Relaxed structures from a DFT study of an O vacancy in a stack of monoclinic HfO2(010) between TiN(001) electrodes with 3.7 more O per nm²

They can include metastable forms and reference structures, such as a clean host or a free molecule. Learned potentials proposed many of the starting structures, and made any amorphous part.

A periodic cell (Hf56N60O119Ti60), relaxed in r2SCAN:
295
Lattice="10.59 0 0 3.6134 10.0883 0 -0.6001 1.0899 30.2853" pbc="T T T"
N 8.7 0.347 0.041
Ti 6.694 0.822 0.003
Ti 4.894 3.259 0.011
Ti 9.619 6.569 0
N 4.616 1.202 0.103
N 11.084 2.054 0.104
N 6.967 2.887 0.109
N 2.88 3.747 0.065
N 9.329 4.538 0.112
N 11.744 6.21 0.085
N 7.602 7.083 0.102
N 3.466 7.966 0.082
N 9.963 8.748 0.15
N 5.859 9.652 0.098
N 5.25 5.425 0.168
N 6.662 0.782 2.141
N 2.543 1.633 2.133
N 9.024 2.458 2.139
N 4.91 3.3 2.14
N 11.395 4.142 2.134
N 3.177 5.838 2.139
N 9.65 6.648 2.138
N 5.536 7.529 2.125
N 12.009 8.339 2.136
N 3.785 10.04 2.128
Ti 8.714 0.355 2.165
Ti 4.61 1.183 2.188
Ti 11.076 2.048 2.157
Ti 6.964 2.894 2.192
Ti 2.853 3.735 2.18
Ti 9.338 4.545 2.186
N 7.279 4.983 2.168
Ti 5.236 5.421 2.206
Ti 11.709 6.231 2.189
Ti 7.59 7.088 2.202
Ti 3.479 7.953 2.191
Ti 9.954 8.754 2.2
N 7.907 9.187 2.159
Ti 5.842 9.63 2.184
Ti 5.525 7.518 4.248
N 8.705 0.359 4.283
Ti 6.652 0.775 4.293
N 4.594 1.198 4.282
Ti 2.53 1.632 4.285
N 11.069 2.047 4.288
Ti 9.018 2.456 4.288
N 6.959 2.879 4.294
Ti 4.903 3.294 4.263
N 2.848 3.725 4.279
Ti 11.39 4.138 4.308
N 9.327 4.558 4.289
Ti 7.269 4.973 4.33
N 5.218 5.406 4.29
Ti 3.164 5.832 4.303
N 11.694 6.243 4.282
Ti 9.634 6.656 4.271
N 7.58 7.084 4.29
N 3.472 7.934 4.289
Ti 12.004 8.347 4.284
N 9.95 8.761 4.293
Ti 7.9 9.187 4.311
N 5.838 9.612 4.279
Ti 3.777 10.041 4.31
Ti 8.691 0.353 6.396
N 6.639 0.764 6.442
Ti 4.575 1.2 6.376
N 2.524 1.621 6.416
Ti 11.055 2.056 6.425
N 9.003 2.461 6.439
Ti 6.948 2.86 6.399
N 4.899 3.291 6.439
Ti 2.862 3.722 6.373
N 11.378 4.153 6.438
Ti 9.308 4.566 6.388
N 7.259 4.968 6.447
Ti 5.221 5.402 6.37
N 3.154 5.833 6.417
Ti 11.673 6.254 6.376
N 9.618 6.661 6.437
Ti 7.553 7.081 6.375
N 5.515 7.506 6.424
Ti 3.477 7.943 6.386
N 11.998 8.345 6.445
Ti 9.94 8.75 6.389
N 7.889 9.181 6.438
Ti 5.839 9.587 6.37
N 3.774 10.038 6.429
N 8.684 0.354 8.439
N 4.57 1.173 8.433
N 2.867 3.732 8.445
N 5.833 9.616 8.441
Ti 2.524 1.608 8.51
N 6.934 2.827 8.54
N 9.323 4.56 8.483
N 5.2 5.386 8.488
Ti 3.208 5.811 8.491
N 11.639 6.276 8.454
N 7.54 7.076 8.459
N 3.467 7.96 8.543
Ti 3.755 10.012 8.53
Ti 6.666 0.746 8.556
N 11.044 2.082 8.639
Ti 8.986 2.479 8.55
Ti 11.381 4.249 8.557
Ti 7.213 4.948 8.565
Ti 9.585 6.634 8.595
Ti 11.94 8.325 8.596
N 9.943 8.739 8.559
Ti 7.887 9.213 8.572
Ti 4.854 3.235 8.651
Ti 5.579 7.539 8.717
O 2.998 6.102 10.367
O 2.381 1.6 10.52
O 4.888 2.771 10.54
O 7.256 4.637 10.5
O 9.319 6.731 10.541
O 5.456 7.734 10.513
O 8.094 9.391 10.537
O 3.584 10.059 10.527
O 8.963 2.262 10.598
O 11.628 4.173 10.557
O 6.857 0.652 10.701
O 11.966 8.503 10.657
Hf 0.511 2.273 10.927
Hf 3.607 7.913 11.115
Hf 6.735 2.757 11.363
Hf 9.791 8.51 11.421
Hf 3.967 0.99 11.638
Hf 12.394 10.444 11.66
Hf 2.426 5.106 11.989
Hf 8.099 5.738 11.97
O 10.415 1.477 12.65
O 4.037 6.512 12.614
O 5.386 1.794 12.757
O 6.616 4.191 12.935
O 3.134 9.037 12.902
O 7.84 1.743 13.03
O 3.778 4.02 12.983
O 9.133 4.4 13.024
O 6.764 6.795 12.995
O 9.42 7.011 12.999
O 11.056 9.274 12.965
O 8.339 9.432 12.98
O 1.168 3.945 13.139
O 12.112 6.556 13.078
O 2.585 1.268 13.188
Hf 5.227 5.478 13.833
Hf 10.593 5.492 14.03
Hf 4.473 10.572 14.032
Hf 9.827 10.569 14.067
Hf 7.304 8.154 14.42
Hf 12.432 8.215 14.411
Hf 2.666 3.149 14.459
Hf 7.99 3.289 14.46
O 5.521 7.109 15.1
O 1.009 2.033 15.216
O 6.397 2.12 15.246
O 10.862 7.115 15.285
O 5.992 9.534 15.341
O 4.113 4.534 15.452
O 9.418 4.563 15.55
O 3.295 9.572 15.461
O 8.653 9.576 15.53
O 11.273 9.607 15.539
O 1.466 4.521 15.603
O 6.772 4.593 15.57
O 3.687 2.047 15.832
O 8.979 2.088 15.814
O 2.863 7.09 15.766
O 8.155 7.106 15.846
Hf 4.533 8.166 16.504
Hf 5.335 3.2 16.582
Hf 10.62 3.187 16.626
Hf 9.843 8.207 16.634
Hf 2.731 5.441 17.022
Hf 7.215 10.465 16.997
Hf 12.496 10.499 17.029
Hf 8.017 5.422 17.063
O -0.021 1.462 17.732
O 5.263 1.458 17.732
O 4.449 6.496 17.694
O 9.71 6.5 17.773
O 5.764 9.099 17.971
O 1.287 4.047 18.108
O 3.928 4.047 18.116
O 6.582 4.049 18.091
O 9.23 4.032 18.15
O 3.109 9.084 18.11
O 8.406 9.081 18.139
O 11.058 9.107 18.083
O 2.634 1.443 18.454
O 7.918 1.469 18.472
O 1.784 6.512 18.458
O 7.067 6.507 18.475
Hf 5.354 5.432 19.184
Hf 10.665 5.431 19.21
Hf 4.537 10.452 19.155
Hf 9.818 10.487 19.189
Hf 2.656 3.154 19.607
Hf 7.95 3.172 19.638
Hf 7.125 8.217 19.609
Hf 12.424 8.223 19.615
O 0.949 2.081 20.308
O 6.242 2.103 20.33
O 10.714 7.146 20.327
O 5.397 7.15 20.297
O 4.079 4.548 20.64
O 3.253 9.593 20.639
O 1.433 4.532 20.745
O 6.723 4.558 20.747
O 9.381 4.553 20.669
O 5.895 9.589 20.694
O 8.542 9.604 20.651
O 11.19 9.6 20.731
O 3.583 2.093 21.068
O 8.904 2.096 21.06
O 2.757 7.124 21.052
O 8.052 7.14 21.051
Hf 10.594 3.145 21.773
Hf 5.274 3.173 21.781
Hf 4.441 8.195 21.756
Hf 9.748 8.206 21.774
Hf 2.676 5.418 22.221
Hf 7.982 5.454 22.228
Hf 7.13 10.469 22.206
Hf 12.436 10.488 22.219
O 4.367 6.495 22.94
O -0.065 1.461 22.958
O 5.188 1.489 22.951
O 9.664 6.517 22.957
O 5.69 9.062 23.23
O 1.246 4.004 23.286
O 3.876 4.015 23.283
O 6.53 4.043 23.295
O 9.205 4.063 23.317
O 3.04 9.077 23.273
O 8.34 9.087 23.252
O 11.003 9.08 23.259
O 7.846 1.511 23.585
O 1.669 6.496 23.586
O 6.995 6.505 23.629
O 2.546 1.408 23.674
Hf 9.809 10.471 24.323
Hf 5.316 5.418 24.369
Hf 10.63 5.4 24.387
Hf 4.465 10.383 24.374
Hf 2.638 3.098 24.809
Hf 7.953 3.216 24.803
Hf 7.13 8.227 24.813
Hf 12.4 8.175 24.801
O 5.499 7.019 25.621
O 10.784 7.11 25.63
O 6.417 1.96 25.679
O 8.608 9.53 25.723
O 1.064 1.815 25.811
O 4.012 4.465 25.756
O 3.281 9.312 25.784
O 5.844 9.518 25.848
O 11.226 9.689 25.841
O 1.361 4.34 25.891
O 9.371 4.575 25.862
O 9.04 2.088 26.047
O 6.701 4.462 26.036
O 2.785 6.791 25.997
O 8.22 7.077 26.03
O 3.658 2.032 26.302
Hf 9.791 8.357 26.833
Hf 5.226 3.154 26.948
Hf 4.268 7.965 26.862
Hf 10.492 3.139 27.21
Hf 7.947 1.06 27.429
Hf 2.517 5.249 27.406
Hf 8.14 5.586 27.384
Hf 5.922 10.878 27.398
O 11.155 5.045 28.218
O 9.876 1.259 28.25
O 6.305 2.013 28.28
O 1.697 2.594 28.261
O 8.682 3.739 28.264
O 4.128 4.28 28.311
O 5.006 9.102 28.334
O 11.063 9.361 28.301
O 6.503 6.021 28.361
O 3.041 6.969 28.375
O 9.099 7.25 28.367
O 7.505 10.323 28.387
Ti 10.905 5.251 30.144
Ti 6.577 6.094 30.178
Ti 7.417 10.267 30.191
Ti 3.106 11.116 30.174
Ti 1.925 2.66 30.275
Ti 8.452 3.625 30.266
Ti 2.639 6.989 30.265
Ti 4.981 8.705 30.266
Ti 11.364 9.368 30.255

A periodic cell (Hf56N60O119Ti60), relaxed in HSE06:
295
Lattice="10.59 0 0 3.6134 10.0883 0 -0.6001 1.0899 30.2853" pbc="T T T"
Ti 6.749 0.859 0.023
Ti 2.544 1.563 0.009
Ti 9.111 2.567 0.013
Ti 4.929 3.259 0.038
Ti 3.298 5.923 -0.001
Ti 9.653 6.566 0.009
Ti 5.63 7.635 0.006
N 8.738 0.361 0.107
N 4.663 1.218 0.145
N 11.13 2.063 0.142
N 7.009 2.894 0.144
N 2.926 3.76 0.114
N 11.787 6.222 0.116
N 7.647 7.097 0.127
N 3.507 7.979 0.109
N 5.891 9.666 0.141
N 9.384 4.551 0.166
N 5.29 5.447 0.196
N 10.004 8.755 0.178
N 6.712 0.797 2.128
N 2.593 1.644 2.12
N 9.076 2.476 2.124
N 4.959 3.317 2.128
N 11.452 4.157 2.124
N 3.227 5.857 2.131
N 9.701 6.659 2.127
N 5.587 7.547 2.119
N 12.057 8.349 2.124
N 3.83 10.052 2.121
Ti 8.767 0.359 2.21
Ti 4.656 1.195 2.223
Ti 11.126 2.062 2.205
Ti 7.021 2.917 2.229
Ti 2.899 3.754 2.214
Ti 9.396 4.57 2.226
N 7.328 4.999 2.16
Ti 5.283 5.445 2.231
Ti 11.763 6.242 2.223
Ti 7.643 7.103 2.227
Ti 3.521 7.971 2.224
Ti 10.009 8.761 2.232
N 7.958 9.202 2.156
Ti 5.886 9.637 2.216
Ti 4.96 3.312 4.248
Ti 5.592 7.54 4.244
N 8.762 0.377 4.279
Ti 6.707 0.792 4.283
N 4.652 1.217 4.277
Ti 2.596 1.643 4.267
N 11.13 2.06 4.274
Ti 9.076 2.467 4.252
N 7.019 2.895 4.285
N 2.911 3.743 4.265
Ti 11.452 4.152 4.295
N 9.386 4.572 4.28
Ti 7.321 4.987 4.311
N 5.277 5.424 4.278
Ti 3.232 5.849 4.296
N 11.753 6.261 4.274
Ti 9.683 6.676 4.27
N 7.638 7.1 4.277
N 3.53 7.952 4.279
Ti 12.057 8.372 4.263
N 10.005 8.779 4.286
Ti 7.958 9.21 4.301
N 5.897 9.63 4.271
Ti 3.839 10.057 4.306
Ti 8.765 0.382 6.35
Ti 4.649 1.237 6.33
Ti 0.536 2.074 6.342
Ti 7.024 2.884 6.337
Ti 2.912 3.751 6.318
Ti 9.39 4.552 6.332
Ti 5.28 5.418 6.325
Ti 11.736 6.277 6.327
Ti 7.627 7.087 6.327
Ti 3.529 7.965 6.335
Ti 10.014 8.773 6.339
Ti 5.902 9.612 6.329
N 6.709 0.789 6.435
N 2.593 1.639 6.423
N 9.084 2.473 6.436
N 4.96 3.319 6.397
N 11.448 4.172 6.428
N 7.328 4.979 6.437
N 3.216 5.864 6.417
N 9.686 6.669 6.422
N 5.584 7.528 6.4
N 12.057 8.366 6.437
N 7.96 9.204 6.426
N 3.84 10.052 6.43
N 8.76 0.379 8.403
N 4.643 1.215 8.406
N 7.023 2.856 8.426
N 2.916 3.764 8.374
N 9.405 4.546 8.441
N 5.27 5.423 8.422
N 11.712 6.295 8.416
N 7.616 7.083 8.373
N 3.532 7.982 8.446
N 5.913 9.636 8.403
Ti 6.759 0.859 8.549
Ti 2.572 1.584 8.537
N 0.562 2.078 8.463
Ti 7.279 4.906 8.549
Ti 3.259 5.909 8.485
Ti 9.629 6.601 8.542
N 10.003 8.761 8.464
Ti 7.986 9.257 8.534
Ti 3.807 9.998 8.538
Ti 4.851 3.328 8.607
Ti 11.504 4.232 8.559
Ti 5.693 7.524 8.617
Ti 11.959 8.338 8.634
Ti 9.167 2.505 8.653
O 4.809 3.251 10.407
O 3.113 6.259 10.38
O 9.274 6.654 10.423
O 5.672 7.662 10.422
O 6.99 0.921 10.542
O 2.393 1.489 10.505
O 1.215 4.205 10.493
O 7.299 4.527 10.468
O 8.187 9.314 10.484
O 3.611 9.939 10.503
O 9.39 2.274 10.553
O 11.816 8.549 10.581
Hf 3.936 7.969 11.236
Hf 0.754 2.422 11.37
Hf 6.396 2.747 11.415
Hf 9.819 8.364 11.397
Hf 12.416 10.493 11.607
Hf 8.082 5.64 11.948
Hf 7.132 10.484 11.869
Hf 2.538 5.189 11.975
O 5.075 1.51 12.546
O 4.137 6.507 12.646
O 10.269 1.41 12.761
O 9.585 6.813 12.788
O 6.522 4.125 12.948
O 3.028 9.012 12.911
O 11.01 9.282 12.899
O 7.662 1.729 12.975
O 1.125 3.908 12.963
O 9.078 4.311 13.031
O 8.362 9.145 13.014
O 2.295 1.572 13.083
O 3.751 4.074 13.09
O 6.856 6.639 13.148
O 12.184 6.482 13.172
Hf 5.218 5.435 13.949
Hf 10.559 5.441 14.009
Hf 4.435 10.386 13.995
Hf 9.738 10.521 14.004
Hf 7.906 3.239 14.44
Hf 7.065 8.221 14.428
Hf 12.345 8.202 14.415
Hf 2.558 3.127 14.491
O 6.24 2.117 15.14
O 5.364 7.142 15.125
O 0.936 2.006 15.226
O 10.711 7.127 15.201
O 1.38 4.529 15.546
O 4.044 4.535 15.541
O 9.344 4.535 15.533
O 3.173 9.537 15.474
O 5.847 9.577 15.531
O 8.507 9.601 15.504
O 11.141 9.604 15.514
O 6.695 4.564 15.562
O 3.6 2.041 15.843
O 8.85 2.071 15.841
O 2.722 7.101 15.846
O 8.015 7.136 15.879
Hf 10.545 3.127 16.594
Hf 5.263 3.166 16.594
Hf 4.409 8.173 16.582
Hf 9.712 8.202 16.591
Hf 2.661 5.415 17.027
Hf 7.958 5.43 17.044
Hf 7.122 10.457 17.03
Hf 12.4 10.468 17.024
O 5.202 1.444 17.734
O 10.471 1.433 17.747
O 4.362 6.478 17.732
O 9.656 6.491 17.741
O 1.223 4.031 18.077
O 6.518 4.041 18.09
O 3.024 9.072 18.133
O 5.677 9.076 18.067
O 8.325 9.081 18.148
O 10.974 9.092 18.065
O 3.87 4.029 18.154
O 9.162 4.037 18.162
O 2.552 1.437 18.483
O 7.846 1.447 18.489
O 1.717 6.478 18.495
O 7.009 6.482 18.504
Hf 5.298 5.417 19.196
Hf 10.595 5.416 19.19
Hf 4.458 10.455 19.182
Hf 9.756 10.472 19.191
Hf 2.594 3.148 19.622
Hf 7.89 3.159 19.634
Hf 7.05 8.202 19.622
Hf 12.345 8.195 19.622
O 0.891 2.079 20.331
O 6.184 2.09 20.34
O 5.343 7.131 20.328
O 10.637 7.133 20.324
O 4.027 4.537 20.673
O 9.326 4.541 20.685
O 3.187 9.579 20.66
O 5.83 9.577 20.736
O 8.479 9.588 20.665
O 11.128 9.58 20.741
O 1.376 4.523 20.753
O 6.672 4.534 20.768
O 3.534 2.091 21.089
O 8.851 2.092 21.075
O 2.7 7.124 21.076
O 7.996 7.136 21.082
Hf 10.539 3.144 21.788
Hf 5.23 3.16 21.795
Hf 4.39 8.192 21.773
Hf 9.692 8.195 21.782
Hf 2.635 5.41 22.223
Hf 7.942 5.445 22.232
Hf 7.086 10.462 22.216
Hf 12.393 10.481 22.221
O -0.114 1.458 22.978
O 5.144 1.484 22.978
O 4.322 6.492 22.961
O 9.626 6.508 22.973
O 1.21 4.005 23.303
O 3.841 4.022 23.312
O 6.492 4.04 23.323
O 9.168 4.066 23.34
O 3.002 9.084 23.291
O 5.649 9.06 23.261
O 8.302 9.089 23.272
O 10.964 9.081 23.271
O 7.81 1.504 23.613
O 1.64 6.488 23.612
O 2.505 1.407 23.694
O 6.962 6.495 23.657
Hf 9.778 10.466 24.336
Hf 5.282 5.427 24.378
Hf 10.603 5.404 24.398
Hf 4.433 10.392 24.389
Hf 2.615 3.095 24.823
Hf 7.934 3.205 24.817
Hf 7.103 8.22 24.827
Hf 12.379 8.17 24.809
O 6.423 1.935 25.73
O 5.485 7.01 25.656
O 10.771 7.107 25.651
O 8.589 9.519 25.742
O 1.061 1.811 25.848
O 4.006 4.459 25.79
O 3.254 9.319 25.798
O 1.358 4.336 25.923
O 9.367 4.573 25.887
O 5.815 9.504 25.874
O 11.2 9.672 25.859
O 2.784 6.809 26.02
O 9.037 2.108 26.083
O 6.695 4.441 26.074
O 8.206 7.088 26.061
O 3.659 2.032 26.31
Hf 4.265 7.995 26.878
Hf 9.777 8.348 26.852
Hf 5.222 3.148 26.974
Hf 10.501 3.147 27.238
Hf 7.931 1.044 27.416
Hf 2.548 5.264 27.407
Hf 8.118 5.581 27.387
Hf 5.953 10.875 27.412
O 9.848 1.27 28.289
O 6.345 2.037 28.319
O 1.698 2.557 28.306
O 8.737 3.794 28.322
O 4.136 4.271 28.345
O 11.223 5.042 28.265
O 11.069 9.368 28.334
O 6.529 6.005 28.426
O 3.075 6.97 28.403
O 9.118 7.231 28.395
O 5.023 9.116 28.363
O 7.525 10.359 28.435
Ti 10.965 5.271 30.164
Ti 6.608 6.107 30.232
Ti 7.48 10.279 30.236
Ti 3.128 11.117 30.175
Ti 11.39 9.367 30.279

A periodic cell (Hf56N60O119Ti60), relaxed in HSE06:
295
Lattice="10.59 0 0 3.6134 10.0883 0 -0.6001 1.0899 30.2853" pbc="T T T"
Ti 6.698 0.834 0.007
Ti 2.506 1.541 0.015
Ti 9.046 2.546 0.042
Ti 3.249 5.912 0.001
Ti 9.603 6.545 0.03
Ti 5.585 7.618 0.025
Ti 11.951 8.282 0.017
N 8.692 0.345 0.091
N 6.968 2.877 0.14
Ti 4.887 3.248 0.066
N 2.877 3.75 0.102
N 11.747 6.198 0.117
N 7.606 7.072 0.128
N 3.461 7.969 0.112
N 5.841 9.655 0.141
N 4.615 1.198 0.152
N 11.093 2.046 0.155
N 9.327 4.542 0.155
N 5.249 5.425 0.199
N 9.959 8.75 0.187
N 6.66 0.777 2.142
N 2.543 1.628 2.135
N 9.025 2.457 2.14
N 4.907 3.297 2.143
N 11.397 4.138 2.145
N 3.179 5.84 2.142
N 9.65 6.644 2.139
N 5.537 7.528 2.122
N 12.005 8.331 2.136
N 3.777 10.037 2.138
Ti 8.713 0.345 2.203
Ti 4.609 1.165 2.227
Ti 11.076 2.038 2.191
Ti 6.955 2.897 2.227
Ti 2.858 3.733 2.216
Ti 9.338 4.544 2.22
N 7.275 4.976 2.176
Ti 5.237 5.434 2.234
Ti 11.71 6.231 2.219
Ti 7.591 7.085 2.234
Ti 3.48 7.954 2.229
Ti 9.946 8.747 2.237
N 7.907 9.18 2.162
Ti 5.838 9.62 2.225
Ti 4.895 3.288 4.239
Ti 5.52 7.51 4.231
N 8.703 0.356 4.283
Ti 6.656 0.776 4.331
N 4.591 1.194 4.274
Ti 2.524 1.642 4.3
N 11.067 2.043 4.279
Ti 9.022 2.449 4.259
N 6.958 2.874 4.293
N 2.847 3.723 4.282
Ti 11.392 4.127 4.323
N 9.324 4.552 4.289
N 5.215 5.401 4.287
Ti 3.158 5.814 4.318
N 11.695 6.235 4.28
Ti 9.638 6.641 4.27
N 7.579 7.075 4.29
N 3.47 7.928 4.289
Ti 12.003 8.345 4.264
N 9.95 8.754 4.288
Ti 7.904 9.185 4.31
N 5.836 9.609 4.278
Ti 3.772 10.044 4.341
Ti 7.263 4.961 4.351
Ti 4.574 1.192 6.336
Ti 2.87 3.723 6.34
Ti 5.228 5.402 6.343
Ti 11.668 6.25 6.346
Ti 7.549 7.077 6.341
Ti 9.931 8.736 6.344
Ti 5.845 9.56 6.331
Ti 8.683 0.339 6.363
N 6.636 0.753 6.439
N 2.523 1.615 6.413
Ti 11.055 2.048 6.386
N 9 2.454 6.442
Ti 6.941 2.854 6.357
N 4.899 3.284 6.434
N 11.379 4.151 6.437
Ti 9.299 4.565 6.355
N 7.257 4.964 6.443
N 3.153 5.828 6.417
N 9.614 6.651 6.435
N 5.514 7.498 6.419
Ti 3.482 7.938 6.35
N 11.994 8.336 6.447
N 7.891 9.171 6.438
N 3.773 10.029 6.423
N 8.684 0.348 8.392
N 4.567 1.167 8.398
N 2.875 3.723 8.406
N 11.633 6.272 8.428
N 7.536 7.074 8.423
N 5.835 9.608 8.401
Ti 6.659 0.746 8.492
Ti 2.553 1.582 8.461
Ti 8.977 2.488 8.533
N 6.941 2.822 8.499
Ti 11.375 4.25 8.518
N 9.327 4.543 8.452
Ti 7.205 4.929 8.519
N 5.197 5.377 8.466
Ti 3.224 5.8 8.46
N 3.46 7.956 8.512
N 9.947 8.728 8.523
Ti 7.887 9.209 8.541
Ti 3.744 9.998 8.473
N 11.036 2.074 8.601
Ti 4.847 3.231 8.627
Ti 9.574 6.631 8.568
Ti 11.922 8.298 8.574
Ti 5.591 7.54 8.678
O 2.994 6.098 10.334
O 2.397 1.565 10.464
O 8.968 2.253 10.545
O 4.894 2.764 10.498
O 11.647 4.136 10.527
O 7.263 4.628 10.471
O 9.306 6.736 10.5
O 5.454 7.728 10.463
O 8.107 9.395 10.501
O 3.577 10.047 10.478
O 11.958 8.501 10.617
O 6.867 0.657 10.673
Hf 0.527 2.231 10.848
Hf 3.61 7.911 11.069
Hf 6.734 2.755 11.338
Hf 9.796 8.509 11.389
Hf 3.97 0.982 11.614
Hf 12.395 10.444 11.626
Hf 8.094 5.737 11.944
Hf 2.424 5.114 11.97
O 10.429 1.474 12.592
O 4.039 6.512 12.577
O 5.389 1.79 12.724
O 6.614 4.201 12.914
O 9.434 7.008 12.948
O 3.131 9.043 12.869
O 11.057 9.284 12.939
O 7.844 1.753 13.004
O 3.771 4.033 12.974
O 9.123 4.419 13.022
O 6.773 6.796 12.991
O 8.34 9.433 12.96
O 12.117 6.57 13.065
O 2.578 1.272 13.161
O 1.175 3.991 13.152
Hf 5.224 5.49 13.812
Hf 0.851 0.503 14.006
Hf 10.588 5.511 14.017
Hf 9.829 10.575 14.045
Hf 7.985 3.298 14.445
Hf 7.296 8.164 14.415
Hf 12.433 8.223 14.388
Hf 2.659 3.168 14.454
O 5.517 7.122 15.083
O 0.999 2.05 15.191
O 6.388 2.13 15.22
O 10.859 7.133 15.267
O 5.985 9.542 15.33
O 4.114 4.541 15.442
O 3.293 9.578 15.439
O 9.419 4.569 15.543
O 8.648 9.58 15.515
O 11.271 9.615 15.525
O 1.47 4.522 15.62
O 6.775 4.591 15.568
O 3.68 2.062 15.833
O 8.975 2.102 15.811
O 2.86 7.105 15.764
O 8.155 7.117 15.839
Hf 4.528 8.176 16.495
Hf 5.335 3.205 16.574
Hf 10.619 3.196 16.623
Hf 9.841 8.215 16.626
Hf 2.735 5.453 17.02
Hf 7.216 10.478 16.992
Hf 12.496 10.51 17.018
Hf 8.021 5.43 17.056
O -0.02 1.467 17.723
O 5.265 1.464 17.723
O 4.452 6.506 17.689
O 9.713 6.507 17.766
O 5.764 9.114 17.965
O 1.287 4.058 18.117
O 3.93 4.063 18.116
O 6.583 4.061 18.09
O 3.108 9.1 18.106
O 8.405 9.096 18.136
O 11.058 9.12 18.077
O 9.231 4.047 18.151
O 2.634 1.449 18.458
O 7.919 1.473 18.475
O 1.783 6.517 18.463
O 7.068 6.511 18.477
Hf 5.357 5.441 19.183
Hf 10.667 5.441 19.212
Hf 4.54 10.462 19.155
Hf 9.821 10.495 19.189
Hf 2.655 3.16 19.609
Hf 7.949 3.176 19.639
Hf 7.127 8.22 19.61
Hf 12.424 8.229 19.614
O 0.953 2.088 20.312
O 6.245 2.109 20.333
O 5.403 7.157 20.299
O 10.718 7.154 20.329
O 4.082 4.546 20.645
O 3.255 9.591 20.64
O 9.384 4.552 20.676
O 5.898 9.59 20.698
O 8.545 9.601 20.655
O 11.192 9.601 20.736
O 1.434 4.533 20.757
O 6.725 4.556 20.756
O 3.588 2.1 21.078
O 8.905 2.104 21.072
O 2.761 7.132 21.059
O 8.056 7.146 21.061
Hf 10.595 3.147 21.783
Hf 5.275 3.174 21.79
Hf 4.442 8.2 21.761
Hf 9.748 8.208 21.782
Hf 2.68 5.425 22.227
Hf 7.987 5.458 22.235
Hf 7.135 10.475 22.213
Hf 12.439 10.495 22.227
O 4.37 6.499 22.946
O -0.065 1.463 22.968
O 5.191 1.491 22.965
O 9.667 6.517 22.966
O 5.694 9.072 23.237
O 1.247 4.012 23.302
O 3.879 4.027 23.298
O 6.532 4.048 23.31
O 9.205 4.072 23.337
O 3.042 9.087 23.28
O 8.344 9.096 23.264
O 11.005 9.091 23.269
O 7.849 1.51 23.612
O 1.674 6.493 23.606
O 6.998 6.504 23.646
O 2.548 1.412 23.689
Hf 9.813 10.472 24.342
Hf 5.319 5.425 24.38
Hf 10.632 5.403 24.405
Hf 4.472 10.387 24.386
Hf 2.635 3.1 24.825
Hf 7.956 3.214 24.824
Hf 7.135 8.223 24.826
Hf 12.403 8.174 24.811
O 5.501 7.02 25.639
O 10.789 7.112 25.644
O 6.431 1.948 25.724
O 8.616 9.52 25.738
O 1.072 1.811 25.834
O 4.018 4.466 25.774
O 3.287 9.309 25.787
O 1.365 4.336 25.92
O 9.374 4.575 25.887
O 5.845 9.509 25.863
O 11.224 9.676 25.862
O 2.789 6.804 26.029
O 9.038 2.102 26.089
O 6.7 4.454 26.055
O 8.219 7.082 26.061
O 3.662 2.041 26.322
Hf 4.273 7.977 26.882
Hf 9.791 8.346 26.858
Hf 5.219 3.168 26.974
Hf 10.487 3.143 27.249
Hf 7.922 1.051 27.437
Hf 2.524 5.259 27.428
Hf 8.135 5.584 27.41
Hf 5.94 10.871 27.411
O 9.837 1.26 28.294
O 6.308 2.028 28.318
O 1.678 2.551 28.308
O 8.709 3.771 28.314
O 4.111 4.267 28.342
O 11.185 5.032 28.259
O 11.042 9.369 28.335
O 6.509 5.993 28.408
O 3.048 6.97 28.409
O 9.103 7.237 28.396
O 5.004 9.113 28.36
O 7.499 10.342 28.441
Ti 10.936 5.26 30.18
Ti 6.563 6.091 30.214
Ti 7.431 10.268 30.239
Ti 3.093 11.094 30.179
